Relaxed structures from a DFT study of these cases:
- the reaction Hthd → thd* + H* (by O-H scission; Hthd = 2,2,6,6-tetramethyl-3,5-heptanedione (enol)) on amorphous HfO2 with 6.7 OH per nm²
- the reaction OH* + Hthd → thd* + H2O (Hthd = 2,2,6,6-tetramethyl-3,5-heptanedione (enol)) on amorphous HfO2 with 6.7 OH per nm²
- 2,2,6,6-tetramethyl-3,5-heptanedione (enol) adsorbed on amorphous HfO2 with 6.7 OH per nm²

They can include metastable forms and reference structures, such as a clean host or a free molecule. Learned potentials proposed many of the starting structures, and made any amorphous part.

A slab (C11H46Hf56O127), relaxed in r2SCAN+rVV10 with the first 98 atoms held:
240
Lattice="15.2472 0 0 -0.319 15.6743 0 0 0 35" pbc="T T F"
H 7.604 2.005 6
H -0.179 9.842 6
O 8.225 2.324 6.655
O 0.442 10.161 6.655
H 1.45 0.731 7.021
H 4.524 0.804 7.006
H 8.914 8.568 7.021
H 11.988 8.641 7.006
O 8.821 7.727 7.479
O 1.038 15.564 7.479
O 3.826 1.022 7.627
O 11.291 8.86 7.627
H 10.919 1.131 7.691
H 3.136 8.968 7.691
O 7.547 5.319 7.87
O -0.236 13.156 7.87
O 5.129 7.232 8.066
O 12.593 15.069 8.066
Hf 7.816 3.453 8.209
H 10.625 4.383 8.22
Hf 0.032 11.29 8.209
H 2.842 12.22 8.22
O 5.897 3.012 8.3
O 10.089 3.586 8.312
O 13.361 10.85 8.3
O 2.306 11.423 8.312
O 10.721 0.922 8.61
Hf 7.031 7.106 8.558
O 2.938 8.759 8.61
Hf 14.495 14.944 8.558
O 2.511 3.734 8.75
O 9.975 11.571 8.75
O 11.856 6.194 8.916
Hf 10.344 7.409 8.914
O 4.073 14.031 8.916
Hf 2.561 15.247 8.914
Hf 4.123 2.649 8.981
H 1.353 7.215 8.958
Hf 11.587 10.486 8.981
H 8.817 15.052 8.958
O 14.827 1.235 9.287
O 7.044 9.072 9.287
O 0.89 6.638 9.578
O 8.354 14.475 9.578
O 14.596 4.25 9.751
Hf 4.214 7.455 9.782
O 6.813 12.088 9.751
Hf 11.678 15.292 9.782
O 8.764 6.704 9.932
O 0.981 14.541 9.932
Hf 10.463 2.474 10.042
Hf 2.68 10.312 10.042
O 3.262 1.059 10.13
O 8.433 2.797 10.117
Hf 1.417 4.688 10.109
O 10.726 8.896 10.13
O 0.65 10.634 10.117
Hf 8.881 12.526 10.109
Hf 13.088 5.505 10.356
O 3.423 5.713 10.39
O 6.07 6.754 10.431
Hf 5.305 13.342 10.356
O 10.887 13.55 10.39
O 13.534 14.591 10.431
O 11.571 4.074 10.567
O 3.788 11.911 10.567
O 12.37 1.489 10.836
Hf 14.381 2.308 10.78
O 4.586 9.326 10.836
Hf 6.598 10.145 10.78
O 4.514 3.097 10.872
O 11.978 10.934 10.872
O 10.217 0.44 10.973
O 13.995 7.212 10.951
O 2.434 8.277 10.973
O 6.212 15.049 10.951
O 1.076 2.909 11.216
O 8.54 10.746 11.216
O 6.831 4.718 11.661
Hf 7.788 6.702 11.7
Hf 0.68 7.495 11.69
O 14.295 12.555 11.661
Hf 0.005 14.54 11.7
Hf 8.144 15.332 11.69
Hf 4.758 4.939 11.828
Hf 12.222 12.776 11.828
Hf 2.804 2.056 11.92
Hf 10.268 9.893 11.92
O 0.854 5.526 11.956
O 8.318 13.363 11.956
O 11.955 6.266 12.061
O 4.172 14.104 12.061
O 10.081 2.694 12.168
Hf 8.046 3.218 12.179
O 13.575 4.257 12.203
O 2.298 10.531 12.168
Hf 0.263 11.055 12.179
O 5.792 12.094 12.203
O 1.729 0.355 12.335
O 14.59 0.913 12.265
O 7.278 1.345 12.338
O 9.223 8.18 12.349
O 6.822 8.732 12.265
O 14.76 9.191 12.348
O 9.162 5.189 12.541
O 1.417 13.035 12.545
O 3.048 4.085 12.592
Hf 11.355 4.361 12.649
O 10.5 11.936 12.575
Hf 3.513 12.232 12.632
Hf 3.599 8.732 12.737
Hf 11.363 0.898 12.777
O 4.597 6.867 12.791
Hf 13.118 7.763 12.815
O 12.054 14.713 12.8
Hf 5.36 15.639 12.772
O 11.78 9.221 13.141
O 4.214 1.242 13.166
O 9.631 0.025 13.465
O 1.874 7.916 13.473
O 4.353 10.47 13.49
O 12.116 2.606 13.602
Hf 14.944 4.735 13.632
O 14.621 6.758 13.603
Hf 7.152 12.592 13.603
O 6.763 14.593 13.647
O 7.344 6.676 13.73
O 14.807 14.492 13.711
O 5.147 4.567 13.916
O 12.618 12.372 13.899
Hf 0.536 0.967 13.979
Hf 8.034 8.781 13.99
O 2.166 2.295 14.212
O 9.656 10.114 14.179
O 7.877 3.568 14.252
O 7.165 10.628 14.271
O 0.109 11.44 14.254
O 14.887 2.789 14.398
O 10.652 4.813 14.494
O 2.915 12.654 14.528
Hf 3.066 4.223 14.575
Hf 10.561 12.014 14.552
Hf 8.717 5.502 14.735
Hf 0.963 13.367 14.746
Hf 12.939 14.528 14.735
O 1.384 5.279 14.825
Hf 5.476 6.697 14.75
O 12.196 7.133 14.793
O 4.054 8.384 14.829
O 8.88 13.128 14.787
O 11.72 0.505 14.887
H 15.034 7.175 14.928
H 7.297 15.221 14.943
O 5.934 1.401 15.03
O 13.378 4.594 15.044
O 9.438 7.636 15.084
Hf 11.144 8.868 15.08
O 13.517 9.281 15.107
Hf 5.355 10.164 15.139
O 5.63 12.344 15.094
O 1.625 15.451 15.076
Hf 3.644 1.029 15.157
O 14.218 0.56 15.304
Hf 13.083 2.338 15.332
O 4.429 14.931 15.31
Hf 6.166 3.428 15.364
Hf 2.229 7.313 15.375
O 6.475 8.431 15.397
Hf 13.657 11.31 15.371
Hf 9.682 15.013 15.373
O 3.744 5.949 15.622
O 11.235 13.701 15.596
O 4.085 3.033 15.818
O 11.564 10.822 15.816
O 6.804 5.37 15.858
Hf 11.857 5.519 15.944
O 0.174 7.435 15.854
O 14.28 13.245 15.856
O 7.678 15.437 15.863
Hf 4.091 13.109 16.098
O 11.891 3.522 16.667
O 9.782 5.477 16.683
O 4.203 10.943 16.7
O 1.986 13.162 16.705
Hf 6.225 0.328 16.822
Hf 13.914 8.336 16.864
O 2.38 8.566 16.936
H 3.485 10.335 16.973
O 11.751 8.419 17.129
H 0.191 1.941 17.171
O 6.66 2.467 17.177
O 14.106 10.464 17.248
O 4.171 0.879 17.252
O 12.827 1.382 17.313
H 11.329 3.064 17.295
H 9.416 6.109 17.309
H 9.094 12.785 17.277
H 14.049 5.734 17.382
O 13.289 6.328 17.379
H 0.009 15.147 17.414
O 10.09 15.435 17.404
H 1.608 13.634 17.453
H 4.102 1.769 17.618
H 1.641 8.641 17.56
O 5.226 14.066 17.592
H 11.467 9.121 17.725
H 6.921 2.794 18.038
H 14.589 10.728 18.034
H 11.476 12.14 18.044
C 13.206 0.581 18.199
C -0.005 2.055 18.241
H 8.169 13.971 18.211
C 8.893 13.16 18.284
C 10.808 14.815 18.276
H 14.607 2.931 18.389
H 5.65 13.891 18.436
O -0.167 8.485 18.51
C -0.076 15.264 18.495
O 7.121 0.21 18.612
H 0.953 2.236 18.732
C 12.093 15.186 18.666
C 14.597 0.797 18.822
H 8.441 12.341 18.849
H 7.907 0.702 18.857
H 14.767 14.337 18.907
H 0.921 15.432 18.916
C 11.145 12.421 19.046
C 10.171 13.608 18.991
H 0.015 7.721 19.062
H 12.539 14.574 19.435
H 10.63 11.565 19.492
H 12.025 12.625 19.656
C 14.46 0.96 20.343
C 9.808 14.055 20.418
H 9.084 14.873 20.396
H 13.8 1.795 20.591
H 14.063 0.062 20.816
H 0.195 1.162 20.778
H 9.354 13.22 20.957
H 10.689 14.384 20.972

A slab (C11H48Hf56O128), relaxed in r2SCAN+rVV10 with the first 98 atoms held:
243
Lattice="15.2472 0 0 -0.319 15.6743 0 0 0 35" pbc="T T F"
H 7.604 2.005 6
H -0.179 9.842 6
O 8.225 2.324 6.655
O 0.442 10.161 6.655
H 1.45 0.731 7.021
H 4.524 0.803 7.005
H 8.914 8.568 7.021
H 11.988 8.641 7.005
O 8.821 7.727 7.479
O 1.038 15.564 7.479
O 3.826 1.022 7.627
O 11.291 8.86 7.627
H 10.919 1.131 7.691
H 3.136 8.968 7.691
O 7.547 5.319 7.869
O -0.236 13.156 7.869
O 5.129 7.232 8.066
O 12.593 15.069 8.066
Hf 7.816 3.453 8.209
H 10.625 4.383 8.22
Hf 0.033 11.29 8.209
H 2.842 12.22 8.22
O 5.897 3.012 8.3
O 10.089 3.586 8.311
O 13.361 10.85 8.3
O 2.306 11.423 8.311
O 10.721 0.922 8.61
Hf 7.031 7.106 8.559
O 2.938 8.759 8.61
Hf 14.495 14.944 8.559
O 2.511 3.734 8.75
O 9.975 11.571 8.75
O 11.856 6.194 8.916
Hf 10.344 7.409 8.914
O 4.073 14.031 8.916
Hf 2.561 15.247 8.914
Hf 4.123 2.649 8.981
H 1.353 7.215 8.958
Hf 11.587 10.486 8.981
H 8.817 15.052 8.958
O 14.827 1.235 9.287
O 7.044 9.072 9.287
O 0.89 6.638 9.578
O 8.354 14.475 9.578
O 14.596 4.25 9.751
Hf 4.214 7.455 9.782
O 6.813 12.087 9.751
Hf 11.678 15.292 9.782
O 8.764 6.704 9.932
O 0.981 14.541 9.932
Hf 10.463 2.474 10.042
Hf 2.68 10.312 10.042
O 3.262 1.059 10.13
O 8.433 2.797 10.117
Hf 1.417 4.688 10.109
O 10.726 8.896 10.13
O 0.65 10.634 10.117
Hf 8.881 12.526 10.109
Hf 13.088 5.505 10.356
O 3.423 5.713 10.389
O 6.07 6.754 10.431
Hf 5.305 13.342 10.356
O 10.887 13.55 10.389
O 13.534 14.591 10.431
O 11.571 4.074 10.567
O 3.788 11.911 10.567
O 12.37 1.489 10.836
Hf 14.381 2.308 10.78
O 4.587 9.326 10.836
Hf 6.598 10.145 10.78
O 4.514 3.097 10.872
O 11.978 10.934 10.872
O 10.217 0.44 10.973
O 13.995 7.212 10.951
O 2.434 8.277 10.973
O 6.212 15.049 10.951
O 1.076 2.909 11.216
O 8.54 10.746 11.216
O 6.831 4.718 11.661
Hf 7.788 6.702 11.7
Hf 0.68 7.495 11.69
O 14.295 12.555 11.661
Hf 0.005 14.54 11.7
Hf 8.144 15.332 11.69
Hf 4.758 4.939 11.828
Hf 12.222 12.776 11.828
Hf 2.804 2.056 11.92
Hf 10.268 9.893 11.92
O 0.854 5.526 11.956
O 8.318 13.363 11.956
O 11.955 6.266 12.061
O 4.172 14.104 12.061
O 10.081 2.694 12.168
Hf 8.046 3.218 12.179
O 13.575 4.257 12.203
O 2.298 10.531 12.168
Hf 0.263 11.055 12.179
O 5.792 12.095 12.203
O 14.604 0.879 12.246
O 1.742 0.353 12.343
O 7.276 1.344 12.333
O 9.218 8.183 12.348
O 6.818 8.735 12.265
O 14.757 9.192 12.344
O 9.15 5.192 12.539
O 3.051 4.077 12.596
Hf 11.376 4.345 12.648
O 10.509 11.93 12.59
Hf 3.508 12.234 12.632
O 1.42 13.033 12.552
Hf 3.597 8.732 12.739
Hf 11.386 0.919 12.778
O 4.59 6.864 12.794
Hf 13.118 7.759 12.817
O 12.051 14.713 12.806
Hf 5.358 15.647 12.755
O 11.762 9.195 13.148
O 4.212 1.241 13.173
O 9.627 0.066 13.457
O 1.869 7.922 13.472
O 4.346 10.472 13.497
O 12.14 2.615 13.598
Hf 14.957 4.724 13.619
O 14.617 6.754 13.598
Hf 7.159 12.567 13.598
O 6.747 14.569 13.612
O 7.337 6.678 13.729
O 14.808 14.49 13.722
O 5.153 4.563 13.917
O 12.617 12.389 13.919
Hf 0.549 0.951 13.983
Hf 8.033 8.776 13.991
O 2.176 2.287 14.246
O 9.653 10.112 14.197
O 14.887 2.765 14.271
O 7.884 3.563 14.253
O 7.152 10.613 14.268
O 0.108 11.44 14.256
O 10.658 4.83 14.473
O 2.921 12.658 14.538
Hf 3.078 4.214 14.578
Hf 10.561 12.019 14.573
Hf 8.725 5.508 14.724
Hf 12.931 14.533 14.746
O 1.4 5.284 14.785
Hf 5.474 6.692 14.753
O 4.049 8.381 14.833
O 8.864 13.102 14.789
Hf 0.96 13.368 14.761
O 11.759 0.514 14.892
O 12.208 7.116 14.866
H 15.03 7.145 14.911
H 7.219 15.047 14.888
O 5.947 1.392 15.022
O 13.402 4.573 15.055
O 9.436 7.621 15.08
Hf 11.142 8.856 15.096
O 13.507 9.271 15.087
Hf 5.349 10.154 15.144
O 5.637 12.338 15.105
O 1.654 15.438 15.079
Hf 3.665 1.027 15.169
O 4.457 14.929 15.347
Hf 9.646 15.04 15.325
O 14.243 0.553 15.353
Hf 13.156 2.325 15.352
Hf 6.184 3.432 15.374
Hf 2.221 7.297 15.37
O 6.471 8.426 15.404
Hf 13.66 11.298 15.378
O 3.744 5.942 15.628
O 11.205 13.736 15.615
O 4.117 3.029 15.822
O 0.163 7.394 15.846
O 11.57 10.823 15.827
O 7.608 15.289 15.81
O 6.805 5.37 15.859
O 14.281 13.236 15.876
Hf 11.87 5.441 15.951
Hf 4.097 13.107 16.097
O 11.778 3.383 16.599
O 9.776 5.419 16.671
O 4.216 10.943 16.722
O 1.992 13.163 16.721
Hf 6.274 0.324 16.794
Hf 13.884 8.284 16.837
H 10.965 2.99 16.926
O 2.361 8.532 16.947
H 3.495 10.344 17
O 14.433 2.832 17.096
H 1.923 3.489 17.085
O 10.134 0.3 17.157
O 6.682 2.443 17.172
O 11.741 8.459 17.153
O 14.128 10.411 17.235
O 4.222 0.889 17.268
H 0.717 4.745 17.287
H 9.4 5.998 17.34
H 13.996 5.674 17.437
O 13.245 6.282 17.412
H 1.609 13.65 17.456
H 11.426 0.575 17.551
O 12.458 0.904 17.599
H 4.186 1.791 17.607
H 1.616 8.589 17.566
O 5.253 14.073 17.625
H 9.327 0.42 17.695
H 11.522 9.226 17.694
C 1.418 4.111 17.828
H 7.146 2.637 17.989
H 14.617 10.646 18.026
H 11.277 14.084 18.046
C 14.87 2.403 18.187
H 12.956 13.588 18.249
H 2.174 4.738 18.307
O 7.493 0.385 18.45
H 5.657 13.687 18.403
O 15.036 8.402 18.499
C 13.191 0.607 18.641
H 2.164 1.576 18.841
C 12.064 13.93 18.781
C 14.37 1.274 18.886
C 0.731 3.226 18.863
H -0.062 7.608 19.018
H 7.279 15.314 19.044
H 10.615 0.274 19.536
C 1.784 2.332 19.532
H 14.527 4.744 19.476
H 11.745 13.139 19.463
C 12.359 15.204 19.59
H 14.914 0.983 19.766
H 2.626 2.95 19.853
C 0.046 4.105 19.924
C 11.393 0.047 20.262
H 14.309 14.496 20.267
H 1.402 1.824 20.418
H 0.792 4.745 20.404
H 14.815 3.498 20.694
C 13.367 14.855 20.686
H 11.596 0.946 20.847
H 10.692 14.953 20.938
H 13.893 0.029 21.342
H 12.95 14.057 21.302

A slab (H28Hf56O126), relaxed in r2SCAN+rVV10 with the first 98 atoms held:
210
Lattice="15.2472 0 0 -0.319 15.6743 0 0 0 35" pbc="T T F"
H 7.604 2.005 6
H -0.179 9.842 6
O 8.225 2.324 6.655
O 0.442 10.161 6.655
H 1.45 0.731 7.021
H 4.524 0.803 7.005
H 8.914 8.568 7.021
H 11.988 8.641 7.005
O 8.821 7.727 7.479
O 1.038 15.564 7.479
O 3.826 1.022 7.627
O 11.291 8.86 7.627
H 10.919 1.131 7.691
H 3.136 8.968 7.691
O 7.547 5.319 7.869
O -0.236 13.156 7.869
O 5.129 7.232 8.066
O 12.593 15.069 8.066
Hf 7.816 3.453 8.209
H 10.625 4.383 8.22
Hf 0.033 11.29 8.209
H 2.842 12.22 8.22
O 5.897 3.012 8.3
O 10.089 3.586 8.311
O 13.361 10.85 8.3
O 2.306 11.423 8.311
O 10.721 0.922 8.61
Hf 7.031 7.106 8.559
O 2.938 8.759 8.61
Hf 14.495 14.944 8.559
O 2.511 3.734 8.75
O 9.975 11.571 8.75
O 11.856 6.194 8.916
Hf 10.344 7.409 8.914
O 4.073 14.031 8.916
Hf 2.561 15.247 8.914
Hf 4.123 2.649 8.981
H 1.353 7.215 8.958
Hf 11.587 10.486 8.981
H 8.817 15.052 8.958
O 14.827 1.235 9.287
O 7.044 9.072 9.287
O 0.89 6.638 9.578
O 8.354 14.475 9.578
O 14.596 4.25 9.751
Hf 4.214 7.455 9.782
O 6.813 12.087 9.751
Hf 11.678 15.292 9.782
O 8.764 6.704 9.932
O 0.981 14.541 9.932
Hf 10.463 2.474 10.042
Hf 2.68 10.312 10.042
O 3.262 1.059 10.13
O 8.433 2.797 10.117
Hf 1.417 4.688 10.109
O 10.726 8.896 10.13
O 0.65 10.634 10.117
Hf 8.881 12.526 10.109
Hf 13.088 5.505 10.356
O 3.423 5.713 10.389
O 6.07 6.754 10.431
Hf 5.305 13.342 10.356
O 10.887 13.55 10.389
O 13.534 14.591 10.431
O 11.571 4.074 10.567
O 3.788 11.911 10.567
O 12.37 1.489 10.836
Hf 14.381 2.308 10.78
O 4.587 9.326 10.836
Hf 6.598 10.145 10.78
O 4.514 3.097 10.872
O 11.978 10.934 10.872
O 10.217 0.44 10.973
O 13.995 7.212 10.951
O 2.434 8.277 10.973
O 6.212 15.049 10.951
O 1.076 2.909 11.216
O 8.54 10.746 11.216
O 6.831 4.718 11.661
Hf 7.788 6.702 11.7
Hf 0.68 7.495 11.69
O 14.295 12.555 11.661
Hf 0.005 14.54 11.7
Hf 8.144 15.332 11.69
Hf 4.758 4.939 11.828
Hf 12.222 12.776 11.828
Hf 2.804 2.056 11.92
Hf 10.268 9.893 11.92
O 0.854 5.526 11.956
O 8.318 13.363 11.956
O 11.955 6.266 12.061
O 4.172 14.104 12.061
O 10.081 2.694 12.168
Hf 8.046 3.218 12.179
O 13.575 4.257 12.203
O 2.298 10.531 12.168
Hf 0.263 11.055 12.179
O 5.792 12.095 12.203
O 1.737 0.348 12.336
O 14.596 0.888 12.264
O 7.279 1.347 12.329
O 9.199 8.186 12.335
O 6.811 8.727 12.265
O 14.742 9.184 12.328
O 1.407 13.025 12.549
O 3.048 4.079 12.595
Hf 11.314 4.389 12.634
O 9.189 5.189 12.552
O 10.512 11.916 12.596
Hf 3.527 12.227 12.634
Hf 11.374 0.888 12.744
Hf 3.591 8.726 12.744
O 4.586 6.864 12.79
Hf 13.145 7.805 12.765
O 12.051 14.701 12.79
Hf 5.361 15.64 12.767
O 4.215 1.241 13.16
O 11.677 9.075 13.16
O 9.63 0.075 13.468
O 12.136 2.622 13.489
O 1.846 7.912 13.468
O 4.352 10.46 13.489
Hf 14.954 4.731 13.612
O 14.541 6.73 13.607
Hf 7.171 12.567 13.61
O 6.759 14.567 13.607
O 7.344 6.66 13.728
O 14.809 14.496 13.728
O 5.151 4.564 13.917
O 12.616 12.402 13.917
Hf 0.576 0.93 13.991
Hf 8.039 8.767 13.992
O 2.187 2.274 14.235
O 7.884 3.57 14.244
O 9.651 10.111 14.236
O 0.1 11.406 14.243
O 14.931 2.765 14.259
O 7.148 10.603 14.26
O 10.696 4.8 14.529
O 2.911 12.636 14.53
Hf 3.08 4.212 14.581
Hf 10.544 12.05 14.581
O 11.815 0.54 14.833
O 1.387 5.271 14.801
Hf 8.738 5.508 14.754
Hf 5.473 6.685 14.753
O 4.031 8.377 14.834
O 8.851 13.108 14.802
Hf 0.954 13.345 14.758
Hf 12.937 14.522 14.752
H 15.002 7.153 14.923
H 7.22 14.989 14.923
O 5.944 1.391 15.011
O 13.405 9.227 15.01
Hf 13.132 2.311 15.141
O 13.412 4.493 15.092
O 9.447 7.582 15.066
Hf 5.349 10.149 15.141
O 5.629 12.331 15.091
O 1.663 15.419 15.066
Hf 3.674 1.022 15.164
Hf 11.138 8.859 15.165
O 12.243 7.081 15.313
O 4.461 14.918 15.304
O 14.251 0.578 15.394
Hf 6.187 3.422 15.374
Hf 2.195 7.29 15.377
O 6.467 8.416 15.395
Hf 13.651 11.257 15.374
Hf 9.659 15.126 15.376
O 3.735 5.943 15.62
O 11.2 13.78 15.62
O 4.111 3.028 15.82
O 0.127 7.404 15.842
O 11.576 10.866 15.821
O 7.592 15.242 15.842
O 6.814 5.369 15.858
O 14.28 13.205 15.858
Hf 11.876 5.268 16.088
Hf 4.094 13.108 16.086
O 11.996 3.104 16.712
O 9.769 5.307 16.705
O 4.213 10.944 16.712
O 1.987 13.149 16.707
Hf 6.268 0.318 16.802
Hf 13.73 8.152 16.803
O 10.104 0.677 16.954
H 11.272 2.515 17.001
O 2.32 8.51 16.957
H 3.489 10.357 17.002
O 4.205 0.861 17.247
O 6.671 2.447 17.165
O 11.671 8.7 17.25
O 14.139 10.282 17.162
H 9.333 0.74 17.538
H 9.378 5.766 17.454
H 1.551 8.568 17.544
H 1.6 13.613 17.455
H 4.14 1.742 17.634
O 13.012 6.227 17.614
H 11.608 9.581 17.638
O 5.229 14.067 17.61
H 7.143 2.625 17.982
H 14.61 10.459 17.98
O 7.387 0.413 18.488
H 13.321 5.926 18.469
O 14.844 8.25 18.492
H 5.531 13.772 18.47
H -0.14 7.502 19.03
H 7.35 15.332 19.007
